Relaxed structures from a DFT study of MoH2Cp2 adsorbed on Mo(110) precovered with 1.7 (Cp) per nm²

They can include metastable forms and reference structures, such as a clean host or a free molecule. Learned potentials proposed many of the starting structures, and made any amorphous part.

A slab (C25H27Mo101), relaxed in rev-vdW-DF2 with the first 50 atoms held:
153
Lattice="13.6343 0 0 -4.5448 12.8545 0 0 0 25" pbc="T T F"
Mo 0 0 6
Mo 2.727 0 6
Mo 5.454 0 6
Mo 8.181 0 6
Mo 10.907 0 6
Mo -0.909 2.571 6
Mo 1.818 2.571 6
Mo 4.545 2.571 6
Mo 7.272 2.571 6
Mo 9.998 2.571 6
Mo -1.818 5.142 6
Mo 0.909 5.142 6
Mo 3.636 5.142 6
Mo 6.363 5.142 6
Mo 9.089 5.142 6
Mo -2.727 7.713 6
Mo 0 7.713 6
Mo 2.727 7.713 6
Mo 5.454 7.713 6
Mo 8.181 7.713 6
Mo -3.636 10.284 6
Mo -0.909 10.284 6
Mo 1.818 10.284 6
Mo 4.545 10.284 6
Mo 7.272 10.284 6
Mo 0.909 1.286 8.226
Mo 3.636 1.286 8.226
Mo 6.363 1.286 8.226
Mo 9.089 1.286 8.226
Mo 11.816 1.286 8.226
Mo 0 3.856 8.226
Mo 2.727 3.856 8.226
Mo 5.454 3.856 8.226
Mo 8.181 3.856 8.226
Mo 10.907 3.856 8.226
Mo -0.909 6.427 8.226
Mo 1.818 6.427 8.226
Mo 4.545 6.427 8.226
Mo 7.272 6.427 8.226
Mo 9.999 6.427 8.226
Mo -1.818 8.998 8.226
Mo 0.909 8.998 8.226
Mo 3.636 8.998 8.226
Mo 6.363 8.998 8.226
Mo 9.089 8.998 8.226
Mo -2.727 11.569 8.226
Mo 0 11.569 8.226
Mo 2.727 11.569 8.226
Mo 5.454 11.569 8.226
Mo 8.181 11.569 8.226
Mo 8.167 -0.001 10.436
Mo 7.299 2.582 10.431
Mo 10 2.591 10.435
Mo 12.718 2.564 10.418
Mo 0.909 5.125 10.447
Mo 6.357 5.121 10.439
Mo -1.806 5.153 10.421
Mo -0.937 10.278 10.442
Mo 7.292 10.3 10.424
Mo 9.994 10.258 10.432
Mo 2.735 0.002 10.494
Mo 5.428 0.023 10.473
Mo 10.884 0.004 10.461
Mo 13.63 0.005 10.463
Mo 1.84 2.539 10.492
Mo 4.537 2.576 10.468
Mo 3.609 5.141 10.456
Mo 9.083 5.173 10.457
Mo -2.712 7.697 10.47
Mo 0.026 7.707 10.475
Mo 2.74 7.722 10.453
Mo 5.466 7.685 10.451
Mo 8.17 7.716 10.478
Mo 1.798 10.299 10.469
Mo 4.553 10.268 10.459
Mo 5.453 3.846 12.523
Mo 0.876 1.286 12.601
Mo 6.297 1.278 12.568
Mo 10.878 3.835 12.568
Mo 0.046 3.894 12.584
Mo 10.043 6.415 12.583
Mo 4.628 6.488 12.612
Mo 9.074 8.948 12.593
Mo -1.808 8.979 12.573
Mo 0.904 9.038 12.593
Mo 3.639 9.029 12.602
Mo 6.386 9.073 12.642
Mo -2.796 11.483 12.632
Mo 2.784 11.537 12.583
Mo 5.468 11.569 12.585
Mo 8.155 11.594 12.555
Mo 9.038 1.262 12.68
Mo 11.791 1.347 12.671
Mo 8.213 3.85 12.687
Mo 2.737 3.875 12.692
Mo -0.887 6.394 12.699
Mo 1.877 6.464 12.69
Mo -0.014 11.514 12.708
Mo 7.278 6.339 12.771
Mo 3.674 1.298 12.895
H 2.107 1.462 14.133
H -2.138 10.9 14.299
C 1.446 12.277 14.336
C 5.154 8.113 14.531
C 5.448 0.819 14.6
C 11.009 2.697 14.607
C 9.807 3.618 14.614
C 1.102 4.173 14.637
C -0.11 5.071 14.626
C 5.75 6.712 14.636
H 2.54 12.065 14.575
C 10.474 1.319 14.728
C 8.618 2.744 14.733
C 2.279 5.068 14.737
C 0.398 6.457 14.728
C 7.488 8.327 14.677
C 6.239 9.073 14.794
C 9.041 1.368 14.908
C 1.836 6.437 14.91
C 7.213 6.879 14.854
C 0.507 11.302 14.919
Mo -2.456 12.628 14.915
H 4.169 8.338 14.975
H 8.441 8.749 15.039
H 8.194 11.621 14.99
H 6.12 1.562 15.065
H -0.204 7.271 15.145
H 11.048 0.501 15.169
H 11.857 2.992 15.235
H 7.677 3.098 15.169
H 1.076 3.265 15.248
H 9.862 4.534 15.214
H 3.231 4.734 15.163
H -0.972 4.78 15.236
H 5.246 5.939 15.231
H 0.906 10.356 15.3
C 4.215 0.612 15.431
H 8.466 0.607 15.435
H -0.404 1.407 15.417
H 2.396 7.209 15.435
H 6.108 9.991 15.371
H 7.746 6.295 15.609
C 8.996 12.046 15.606
C -0.465 12.053 15.745
C 0.13 0.578 15.871
H 4.008 1.379 16.181
C -3.742 11.301 16.433
H 9.99 10.218 16.457
H -0.597 11.713 16.774
C 1.132 0.684 16.885
C -3.012 12.222 17.227
H 1.513 1.609 17.314
H -2.262 11.962 17.969

A slab (C25H27Mo101), relaxed in rev-vdW-DF2 with the first 50 atoms held:
153
Lattice="13.6343 0 0 -4.5448 12.8545 0 0 0 25" pbc="T T F"
Mo 0 0 6
Mo 2.727 0 6
Mo 5.454 0 6
Mo 8.181 0 6
Mo 10.907 0 6
Mo -0.909 2.571 6
Mo 1.818 2.571 6
Mo 4.545 2.571 6
Mo 7.272 2.571 6
Mo 9.998 2.571 6
Mo -1.818 5.142 6
Mo 0.909 5.142 6
Mo 3.636 5.142 6
Mo 6.363 5.142 6
Mo 9.089 5.142 6
Mo -2.727 7.713 6
Mo 0 7.713 6
Mo 2.727 7.713 6
Mo 5.454 7.713 6
Mo 8.181 7.713 6
Mo -3.636 10.284 6
Mo -0.909 10.284 6
Mo 1.818 10.284 6
Mo 4.545 10.284 6
Mo 7.272 10.284 6
Mo 0.909 1.286 8.226
Mo 3.636 1.286 8.226
Mo 6.363 1.286 8.226
Mo 9.089 1.286 8.226
Mo 11.816 1.286 8.226
Mo 0 3.856 8.226
Mo 2.727 3.856 8.226
Mo 5.454 3.856 8.226
Mo 8.181 3.856 8.226
Mo 10.907 3.856 8.226
Mo -0.909 6.427 8.226
Mo 1.818 6.427 8.226
Mo 4.545 6.427 8.226
Mo 7.272 6.427 8.226
Mo 9.999 6.427 8.226
Mo -1.818 8.998 8.226
Mo 0.909 8.998 8.226
Mo 3.636 8.998 8.226
Mo 6.363 8.998 8.226
Mo 9.089 8.998 8.226
Mo -2.727 11.569 8.226
Mo 0 11.569 8.226
Mo 2.727 11.569 8.226
Mo 5.454 11.569 8.226
Mo 8.181 11.569 8.226
Mo 10.006 2.584 10.448
Mo 0.915 5.129 10.434
Mo 6.339 5.129 10.433
Mo 3.632 5.168 10.43
Mo -2.719 7.735 10.429
Mo 2.75 7.722 10.437
Mo 1.816 10.274 10.421
Mo 4.552 10.298 10.427
Mo 9.99 10.278 10.414
Mo 9.1 12.818 10.444
Mo 2.731 0.005 10.494
Mo 5.426 0.012 10.491
Mo 10.896 0.017 10.473
Mo -0.885 2.556 10.465
Mo 1.848 2.551 10.47
Mo 4.554 2.563 10.466
Mo 7.292 2.557 10.472
Mo 9.066 5.156 10.489
Mo 11.791 5.155 10.461
Mo 0.014 7.693 10.455
Mo 5.483 7.728 10.45
Mo 8.2 7.71 10.457
Mo -0.896 10.283 10.465
Mo 7.258 10.292 10.469
Mo 3.622 12.847 10.451
Mo 5.451 3.834 12.524
Mo 11.872 1.289 12.588
Mo 2.743 3.781 12.575
Mo 10.946 3.848 12.571
Mo -0.043 3.892 12.571
Mo 8.203 3.93 12.606
Mo -0.933 6.44 12.577
Mo 9.062 8.93 12.612
Mo -1.769 8.961 12.551
Mo 3.637 8.951 12.574
Mo 6.374 9.024 12.601
Mo -2.773 11.461 12.641
Mo 0.008 11.537 12.603
Mo 2.752 11.623 12.587
Mo 8.179 11.563 12.563
Mo 0.874 1.242 12.706
Mo 6.385 1.29 12.703
Mo 9.118 1.345 12.7
Mo 1.805 6.368 12.682
Mo 4.496 6.424 12.667
Mo 7.172 6.394 12.672
Mo 0.977 8.988 12.668
Mo 5.429 11.57 12.692
Mo 10.079 6.463 12.758
Mo 3.637 1.325 12.864
H -0.22 12.811 14.117
C 1.069 2.876 14.33
H -3.496 11.819 14.354
C 7.706 7.912 14.53
C 2.56 2.826 14.619
H 0.507 3.838 14.571
C 9.22 7.766 14.631
C 3.779 7.866 14.626
C 2.52 8.7 14.616
C 3.935 11.879 14.619
C 2.682 12.723 14.637
C 7.676 1.275 14.749
C 8.203 5.622 14.73
C 3.34 6.456 14.73
C 1.391 7.745 14.73
C 5.072 12.825 14.728
C 9.498 6.327 14.845
C 7.119 6.588 14.824
C 9.112 1.314 14.926
C 0.446 1.665 14.899
C 1.902 6.407 14.911
Mo -1.788 12.217 14.928
H 7.22 8.797 14.98
H 3.029 3.717 15.072
H 8.086 4.601 15.126
H -1.722 9.111 15.146
H 6.041 12.529 15.142
H 7.039 2.063 15.163
H 3.973 5.674 15.163
H 0.423 8.019 15.157
H 4.618 8.216 15.238
H 9.797 8.485 15.222
H 2.521 9.597 15.242
H 3.948 10.973 15.234
H -0.584 1.735 15.268
H 0.626 10.433 15.335
H 1.84 12.392 15.251
H 9.66 2.114 15.422
H 1.37 5.614 15.436
H 6.216 6.446 15.418
C 2.748 1.616 15.485
H 10.265 5.992 15.549
C 1.46 1.002 15.747
C -1.539 10.014 15.734
C -0.29 10.691 15.859
H 3.515 1.69 16.261
C -2.471 10.665 16.602
H -3.518 10.402 16.733
H 1.149 0.71 16.751
C -0.437 11.73 16.83
H 0.341 12.417 17.156
C -1.779 11.702 17.282
H -2.21 12.379 18.015

A slab (C25H27Mo101), relaxed in rev-vdW-DF2 with the first 50 atoms held:
153
Lattice="13.6343 0 0 -4.5448 12.8545 0 0 0 25" pbc="T T F"
Mo 0 0 6
Mo 2.727 0 6
Mo 5.454 0 6
Mo 8.181 0 6
Mo 10.907 0 6
Mo -0.909 2.571 6
Mo 1.818 2.571 6
Mo 4.545 2.571 6
Mo 7.272 2.571 6
Mo 9.998 2.571 6
Mo -1.818 5.142 6
Mo 0.909 5.142 6
Mo 3.636 5.142 6
Mo 6.363 5.142 6
Mo 9.089 5.142 6
Mo -2.727 7.713 6
Mo 0 7.713 6
Mo 2.727 7.713 6
Mo 5.454 7.713 6
Mo 8.181 7.713 6
Mo -3.636 10.284 6
Mo -0.909 10.284 6
Mo 1.818 10.284 6
Mo 4.545 10.284 6
Mo 7.272 10.284 6
Mo 0.909 1.286 8.226
Mo 3.636 1.286 8.226
Mo 6.363 1.286 8.226
Mo 9.089 1.286 8.226
Mo 11.816 1.286 8.226
Mo 0 3.856 8.226
Mo 2.727 3.856 8.226
Mo 5.454 3.856 8.226
Mo 8.181 3.856 8.226
Mo 10.907 3.856 8.226
Mo -0.909 6.427 8.226
Mo 1.818 6.427 8.226
Mo 4.545 6.427 8.226
Mo 7.272 6.427 8.226
Mo 9.999 6.427 8.226
Mo -1.818 8.998 8.226
Mo 0.909 8.998 8.226
Mo 3.636 8.998 8.226
Mo 6.363 8.998 8.226
Mo 9.089 8.998 8.226
Mo -2.727 11.569 8.226
Mo 0 11.569 8.226
Mo 2.727 11.569 8.226
Mo 5.454 11.569 8.226
Mo 8.181 11.569 8.226
Mo 7.276 2.577 10.443
Mo 10.005 2.577 10.444
Mo 0.913 5.135 10.437
Mo 6.34 5.139 10.428
Mo 9.088 5.17 10.437
Mo -2.725 7.714 10.445
Mo 2.751 7.72 10.44
Mo 8.173 7.712 10.45
Mo -3.625 10.288 10.378
Mo 1.833 10.29 10.45
Mo 4.579 10.28 10.441
Mo 7.281 10.294 10.45
Mo 2.725 0.007 10.488
Mo 5.415 0.01 10.485
Mo 8.162 0.005 10.476
Mo 10.888 0.018 10.466
Mo -0.892 2.564 10.455
Mo 1.841 2.566 10.462
Mo 4.549 2.56 10.475
Mo 3.647 5.151 10.466
Mo 11.79 5.16 10.463
Mo 0.019 7.697 10.457
Mo 5.465 7.717 10.462
Mo -0.894 10.275 10.467
Mo 9.089 12.836 10.458
Mo 9.112 8.996 12.532
Mo 2.73 11.544 12.549
Mo 11.793 1.306 12.613
Mo 2.731 3.769 12.584
Mo 8.166 3.818 12.574
Mo -0.067 3.889 12.554
Mo 10.911 3.865 12.572
Mo 7.253 6.442 12.571
Mo -0.972 6.454 12.576
Mo -1.786 8.956 12.567
Mo 3.633 8.96 12.618
Mo -2.766 11.47 12.618
Mo 0.015 11.53 12.627
Mo 5.455 11.556 12.571
Mo 8.165 11.587 12.561
Mo 0.849 1.25 12.699
Mo 6.356 1.25 12.688
Mo 9.104 1.328 12.713
Mo 5.507 3.827 12.665
Mo 1.79 6.366 12.689
Mo 4.504 6.417 12.68
Mo 9.945 6.463 12.732
Mo 0.968 8.982 12.681
Mo 3.566 1.306 12.782
Mo 6.413 9.044 12.75
H -0.323 12.815 14.095
C 0.985 2.859 14.334
H -3.521 11.784 14.326
C 2.469 2.79 14.637
C 8.342 2.764 14.645
C 7.08 3.585 14.63
H 0.435 3.825 14.571
C 8.381 6.739 14.642
C 3.709 7.836 14.642
C 9.201 7.983 14.623
C 2.471 8.696 14.634
C 5.957 2.628 14.749
C 3.241 6.432 14.728
C 1.319 7.766 14.733
C 8.244 9.118 14.707
C 7.914 1.354 14.763
C 6.965 7.153 14.774
C 6.484 1.296 14.935
C 0.343 1.645 14.876
C 1.803 6.412 14.908
C 6.901 8.606 14.904
Mo -1.849 12.228 14.938
H 2.93 3.694 15.077
H 8.543 10.081 15.128
H 8.56 0.565 15.165
H 12.939 1.713 15.219
H 4.991 2.911 15.173
H 9.195 3.123 15.229
H 7.059 4.498 15.23
H 3.858 5.643 15.172
H 8.726 5.861 15.2
H 10.122 8.031 15.211
H 0.36 8.054 15.17
H -1.636 9.145 15.166
H 6.242 6.511 15.283
H 4.527 8.149 15.29
H 2.496 9.595 15.258
H 0.651 10.576 15.35
H 5.942 0.476 15.396
H 1.254 5.633 15.434
C 2.628 1.596 15.537
H 6.179 9.129 15.538
C 1.336 0.976 15.747
C -1.493 10.05 15.759
C -0.277 10.786 15.878
H 3.354 1.686 16.35
C -2.453 10.656 16.627
H 0.993 0.653 16.731
H -3.481 10.333 16.77
C -0.473 11.82 16.844
H 0.27 12.542 17.174
C -1.813 11.732 17.297
H -2.276 12.392 18.026

A slab (C25H27Mo101), relaxed in rev-vdW-DF2 with the first 50 atoms held:
153
Lattice="13.6343 0 0 -4.5448 12.8545 0 0 0 25" pbc="T T F"
Mo 0 0 6
Mo 2.727 0 6
Mo 5.454 0 6
Mo 8.181 0 6
Mo 10.907 0 6
Mo -0.909 2.571 6
Mo 1.818 2.571 6
Mo 4.545 2.571 6
Mo 7.272 2.571 6
Mo 9.998 2.571 6
Mo -1.818 5.142 6
Mo 0.909 5.142 6
Mo 3.636 5.142 6
Mo 6.363 5.142 6
Mo 9.089 5.142 6
Mo -2.727 7.713 6
Mo 0 7.713 6
Mo 2.727 7.713 6
Mo 5.454 7.713 6
Mo 8.181 7.713 6
Mo -3.636 10.284 6
Mo -0.909 10.284 6
Mo 1.818 10.284 6
Mo 4.545 10.284 6
Mo 7.272 10.284 6
Mo 0.909 1.286 8.226
Mo 3.636 1.286 8.226
Mo 6.363 1.286 8.226
Mo 9.089 1.286 8.226
Mo 11.816 1.286 8.226
Mo 0 3.856 8.226
Mo 2.727 3.856 8.226
Mo 5.454 3.856 8.226
Mo 8.181 3.856 8.226
Mo 10.907 3.856 8.226
Mo -0.909 6.427 8.226
Mo 1.818 6.427 8.226
Mo 4.545 6.427 8.226
Mo 7.272 6.427 8.226
Mo 9.999 6.427 8.226
Mo -1.818 8.998 8.226
Mo 0.909 8.998 8.226
Mo 3.636 8.998 8.226
Mo 6.363 8.998 8.226
Mo 9.089 8.998 8.226
Mo -2.727 11.569 8.226
Mo 0 11.569 8.226
Mo 2.727 11.569 8.226
Mo 5.454 11.569 8.226
Mo 8.181 11.569 8.226
Mo -0.891 2.572 10.445
Mo 7.306 2.581 10.434
Mo 10.007 2.587 10.428
Mo -1.808 5.138 10.397
Mo 6.355 5.127 10.449
Mo 0.036 7.72 10.449
Mo 2.733 7.736 10.441
Mo 5.457 7.685 10.443
Mo 7.288 10.299 10.431
Mo 9.993 10.261 10.435
Mo 3.628 12.851 10.437
Mo -0.001 0.004 10.467
Mo 5.427 0.016 10.477
Mo 10.89 0.007 10.471
Mo 1.856 2.539 10.496
Mo 4.558 2.564 10.451
Mo 0.908 5.139 10.479
Mo 3.604 5.139 10.46
Mo 9.082 5.177 10.463
Mo -2.716 7.704 10.465
Mo 8.165 7.72 10.466
Mo -0.932 10.27 10.461
Mo 1.802 10.31 10.458
Mo 4.554 10.275 10.461
Mo -1.809 12.849 10.506
Mo 5.45 3.838 12.536
Mo 0.881 1.321 12.636
Mo 6.318 1.278 12.55
Mo 2.8 3.822 12.593
Mo 10.888 3.841 12.554
Mo 0.064 3.868 12.598
Mo -0.961 6.38 12.627
Mo 9.986 6.421 12.581
Mo 4.582 6.482 12.648
Mo 0.891 8.92 12.647
Mo 9.076 8.935 12.595
Mo -1.828 8.977 12.605
Mo 3.659 9 12.584
Mo 6.387 9.063 12.636
Mo -2.786 11.483 12.638
Mo 2.767 11.524 12.585
Mo 5.461 11.573 12.588
Mo 8.167 11.6 12.57
Mo 9.059 1.262 12.695
Mo 11.807 1.369 12.688
Mo 8.218 3.847 12.683
Mo 0.012 11.501 12.729
Mo 1.895 6.437 12.752
Mo 7.258 6.353 12.783
Mo 3.688 1.289 12.934
H 2.063 1.497 14.168
H -2.077 10.917 14.282
C 1.447 12.318 14.361
C -0.445 7.871 14.545
C 5.465 0.874 14.578
C 11.034 2.783 14.62
C 9.81 3.669 14.603
C 5.099 8.046 14.558
H 2.536 12.104 14.599
C 10.535 1.391 14.743
C 8.64 2.766 14.727
C 0.097 5.584 14.674
C 5.715 6.658 14.66
C 1.07 7.747 14.65
C 7.444 8.273 14.668
C 1.378 6.307 14.843
C -1.011 6.527 14.78
C 6.19 9.02 14.779
C 9.097 1.401 14.916
C 7.176 6.828 14.875
H 8.119 11.719 14.931
Mo -2.472 12.637 14.916
H 6.127 1.621 15.048
H 0.006 4.548 15.042
H -0.958 8.728 15.013
H 8.394 8.704 15.027
C 0.49 11.38 14.969
H 4.141 8.251 15.061
H 11.125 0.593 15.201
H 7.697 3.102 15.173
H 11.874 3.11 15.242
H 9.836 4.593 15.193
H 5.207 5.865 15.222
H 1.646 8.461 15.251
C 4.197 0.711 15.372
H -1.921 6.353 15.359
H 6.064 9.923 15.38
H 0.863 10.443 15.386
H 8.545 0.637 15.461
H -0.349 1.454 15.526
H 2.126 5.972 15.568
H 7.716 6.254 15.632
C 8.956 12.068 15.553
C -0.479 12.166 15.763
C 0.143 0.57 15.921
H 3.98 1.512 16.084
H 9.868 10.148 16.273
C -3.821 11.232 16.331
H -0.575 11.901 16.818
C 1.146 0.562 16.94
C -3.055 12.059 17.188
H 1.56 1.437 17.435
H -2.323 11.71 17.909

A slab (C25H27Mo101), relaxed in rev-vdW-DF2 with the first 50 atoms held:
153
Lattice="13.6343 0 0 -4.5448 12.8545 0 0 0 25" pbc="T T F"
Mo 0 0 6
Mo 2.727 0 6
Mo 5.454 0 6
Mo 8.181 0 6
Mo 10.907 0 6
Mo -0.909 2.571 6
Mo 1.818 2.571 6
Mo 4.545 2.571 6
Mo 7.272 2.571 6
Mo 9.998 2.571 6
Mo -1.818 5.142 6
Mo 0.909 5.142 6
Mo 3.636 5.142 6
Mo 6.363 5.142 6
Mo 9.089 5.142 6
Mo -2.727 7.713 6
Mo 0 7.713 6
Mo 2.727 7.713 6
Mo 5.454 7.713 6
Mo 8.181 7.713 6
Mo -3.636 10.284 6
Mo -0.909 10.284 6
Mo 1.818 10.284 6
Mo 4.545 10.284 6
Mo 7.272 10.284 6
Mo 0.909 1.286 8.226
Mo 3.636 1.286 8.226
Mo 6.363 1.286 8.226
Mo 9.089 1.286 8.226
Mo 11.816 1.286 8.226
Mo 0 3.856 8.226
Mo 2.727 3.856 8.226
Mo 5.454 3.856 8.226
Mo 8.181 3.856 8.226
Mo 10.907 3.856 8.226
Mo -0.909 6.427 8.226
Mo 1.818 6.427 8.226
Mo 4.545 6.427 8.226
Mo 7.272 6.427 8.226
Mo 9.999 6.427 8.226
Mo -1.818 8.998 8.226
Mo 0.909 8.998 8.226
Mo 3.636 8.998 8.226
Mo 6.363 8.998 8.226
Mo 9.089 8.998 8.226
Mo -2.727 11.569 8.226
Mo 0 11.569 8.226
Mo 2.727 11.569 8.226
Mo 5.454 11.569 8.226
Mo 8.181 11.569 8.226
Mo 2.735 0.01 10.412
Mo 4.549 2.592 10.448
Mo 9.997 2.555 10.444
Mo 12.706 2.587 10.444
Mo 0.916 5.133 10.45
Mo -1.805 5.156 10.45
Mo 6.374 5.152 10.409
Mo 0.008 7.72 10.441
Mo 2.713 7.705 10.43
Mo 8.194 7.687 10.447
Mo 4.544 10.265 10.423
Mo 6.381 12.851 10.443
Mo 0.012 0.006 10.454
Mo 5.438 0.016 10.459
Mo 8.171 0.008 10.473
Mo 1.812 2.574 10.483
Mo 7.269 2.577 10.46
Mo 9.107 5.121 10.468
Mo 3.629 5.154 10.459
Mo -2.727 7.73 10.463
Mo 5.449 7.722 10.47
Mo -0.911 10.281 10.474
Mo 1.84 10.282 10.453
Mo 7.276 10.267 10.49
Mo 9.982 10.296 10.475
Mo 0.881 1.27 12.532
Mo 11.761 1.179 12.608
Mo 9.038 1.287 12.602
Mo 5.433 3.844 12.604
Mo 8.162 3.827 12.563
Mo -0.952 6.379 12.593
Mo 1.833 6.428 12.639
Mo 7.274 6.404 12.551
Mo 4.624 6.456 12.571
Mo -1.855 9.044 12.626
Mo 6.419 9.005 12.601
Mo 5.372 11.527 12.622
Mo 0.037 11.555 12.554
Mo 2.664 11.585 12.568
Mo 3.62 1.265 12.69
Mo 6.349 1.318 12.724
Mo -0.044 3.847 12.668
Mo 10.879 3.783 12.676
Mo 2.748 3.863 12.682
Mo 10.025 6.408 12.701
Mo 9.118 8.917 12.688
Mo 0.888 8.976 12.674
Mo 3.612 8.97 12.682
Mo -2.661 11.608 12.65
Mo 8.203 11.566 12.749
H -3.459 12.299 14.283
C 10.452 0.209 14.535
C 11.963 0.109 14.628
C 4.337 3.636 14.646
C -0.813 5.173 14.614
C -2.024 6.074 14.633
C 3.71 7.329 14.626
H 8.787 9.146 14.553
C 6.461 10.775 14.633
C 5.553 2.744 14.66
C -1.325 3.788 14.718
C 10.431 5.182 14.726
C 1.404 7.742 14.73
C 5.049 1.356 14.777
C 3.166 2.735 14.751
C 2.399 6.652 14.758
C 2.133 9.023 14.778
Mo -3.705 10.537 14.833
C 5.354 11.715 14.766
C 3.616 1.377 14.937
C 10.872 3.814 14.9
H 4.651 6.83 14.928
C 3.559 8.759 14.868
C 7.745 11.513 14.856
H 9.917 1.045 15.013
H 6.385 9.741 15.011
H -0.727 2.977 15.143
H 9.474 5.511 15.146
H 5.652 0.542 15.193
H 12.533 0.821 15.239
H 2.201 3.057 15.157
H 4.364 4.548 15.248
H 0.042 5.464 15.231
H 0.452 7.62 15.246
H -1.18 8.767 15.162
H 1.692 9.931 15.194
H 6.415 3.054 15.257
H -1.982 6.946 15.284
H 3.016 0.592 15.389
H 10.297 3.047 15.415
H 2.269 5.797 15.43
H 4.26 9.375 15.43
H 4.456 11.543 15.363
H -0.871 11.392 15.509
C -1.856 9.4 15.737
H 8.252 11.287 15.838
C -1.688 10.806 15.922
H 10.218 7.99 16.528
C -2.999 8.993 16.486
C -2.731 11.268 16.794
C -3.534 10.135 17.139
H -2.855 12.28 17.172
H 9.228 10.14 17.79

A slab (C25H27Mo101), relaxed in rev-vdW-DF2 with the first 50 atoms held:
153
Lattice="13.6343 0 0 -4.5448 12.8545 0 0 0 30" pbc="T T F"
Mo 0 0 6
Mo 2.727 0 6
Mo 5.454 0 6
Mo 8.181 0 6
Mo 10.907 0 6
Mo -0.909 2.571 6
Mo 1.818 2.571 6
Mo 4.545 2.571 6
Mo 7.272 2.571 6
Mo 9.998 2.571 6
Mo -1.818 5.142 6
Mo 0.909 5.142 6
Mo 3.636 5.142 6
Mo 6.363 5.142 6
Mo 9.089 5.142 6
Mo -2.727 7.713 6
Mo 0 7.713 6
Mo 2.727 7.713 6
Mo 5.454 7.713 6
Mo 8.181 7.713 6
Mo -3.636 10.284 6
Mo -0.909 10.284 6
Mo 1.818 10.284 6
Mo 4.545 10.284 6
Mo 7.272 10.284 6
Mo 0.909 1.286 8.226
Mo 3.636 1.286 8.226
Mo 6.363 1.286 8.226
Mo 9.089 1.286 8.226
Mo 11.816 1.286 8.226
Mo 0 3.856 8.226
Mo 2.727 3.856 8.226
Mo 5.454 3.856 8.226
Mo 8.181 3.856 8.226
Mo 10.907 3.856 8.226
Mo -0.909 6.427 8.226
Mo 1.818 6.427 8.226
Mo 4.545 6.427 8.226
Mo 7.272 6.427 8.226
Mo 9.999 6.427 8.226
Mo -1.818 8.998 8.226
Mo 0.909 8.998 8.226
Mo 3.636 8.998 8.226
Mo 6.363 8.998 8.226
Mo 9.089 8.998 8.226
Mo -2.727 11.569 8.226
Mo 0 11.569 8.226
Mo 2.727 11.569 8.226
Mo 5.454 11.569 8.226
Mo 8.181 11.569 8.226
Mo 5.441 0.008 10.441
Mo -0.898 2.577 10.436
Mo 0.879 5.138 10.44
Mo 9.079 5.14 10.435
Mo -2.723 7.734 10.444
Mo 2.718 7.692 10.44
Mo -0.884 10.285 10.431
Mo 4.54 10.272 10.409
Mo 6.358 12.836 10.444
Mo 8.171 0.001 10.459
Mo 13.622 0.009 10.47
Mo 1.828 2.567 10.47
Mo 4.555 2.57 10.453
Mo 7.286 2.573 10.466
Mo 10.014 2.559 10.479
Mo 3.627 5.136 10.457
Mo 6.348 5.155 10.464
Mo 11.792 5.152 10.475
Mo -0.002 7.712 10.456
Mo 5.446 7.723 10.464
Mo 8.203 7.701 10.453
Mo -3.638 10.296 10.462
Mo 1.834 10.282 10.475
Mo 7.288 10.264 10.462
Mo -1.82 12.846 10.452
Mo 10.899 3.848 12.544
Mo 6.415 8.97 12.537
Mo 2.696 11.635 12.548
Mo 0.958 1.29 12.569
Mo 3.668 1.291 12.612
Mo 6.361 1.297 12.609
Mo 2.755 3.838 12.58
Mo 8.166 3.845 12.57
Mo 0.01 3.866 12.555
Mo 5.429 3.859 12.606
Mo 7.239 6.413 12.557
Mo 1.826 6.453 12.622
Mo -1.816 8.981 12.614
Mo -2.72 11.601 12.568
Mo -0.005 11.592 12.572
Mo 5.477 11.6 12.571
Mo 9.097 1.245 12.709
Mo 11.855 1.317 12.708
Mo 4.499 6.421 12.707
Mo 9.962 6.401 12.699
Mo -0.953 6.454 12.67
Mo 0.949 8.983 12.663
Mo 3.672 9.04 12.662
Mo 9.135 9.011 12.708
Mo 8.152 11.559 12.705
C 2.989 6.731 14.647
C 1.753 7.591 14.647
C -2.962 8.734 14.646
C 6.553 11.813 14.626
C 5.322 12.683 14.625
C 10.347 1.224 14.75
C 4.14 7.664 14.73
C -1.727 7.873 14.653
C 2.221 8.996 14.73
C -2.198 6.471 14.755
C 9.521 7.806 14.753
C 7.711 12.73 14.76
C 11.779 1.227 14.946
C 10.005 6.457 14.941
C 3.655 9.017 14.9
H 5.11 7.365 15.139
H 1.603 9.808 15.129
H 9.725 2.022 15.17
H -1.578 5.664 15.158
H 8.552 8.11 15.161
H -2.951 9.65 15.245
H 6.531 10.895 15.223
H 4.466 12.364 15.225
H 8.671 12.417 15.182
H 2.987 5.826 15.261
H 0.919 7.27 15.278
H -0.889 8.199 15.275
H 12.34 2.018 15.442
H 9.443 5.656 15.417
H 4.21 9.823 15.375
H 2.455 11.347 17.392
H 7.67 1.124 17.598
C 3.439 11.737 17.64
C 8.331 0.276 17.754
H 4.712 9.868 17.804
C 4.627 10.949 17.857
C 9.73 0.336 18.022
C 5.697 11.868 18.085
H 10.309 1.243 18.167
H 6.73 11.601 18.288
H 1.29 11.087 19.653
Mo 4.076 12.074 19.753
H 9.365 0.627 20.333
C 2.047 11.371 20.378
H 5.535 11.511 20.406
H 6.182 0.717 20.71
H 3.098 9.417 20.817
C 2.227 12.687 20.93
C 3 10.484 20.988
C 3.753 11.257 21.92
C 3.285 12.597 21.885
H 8.22 0.564 22.476
H 4.561 10.886 22.542
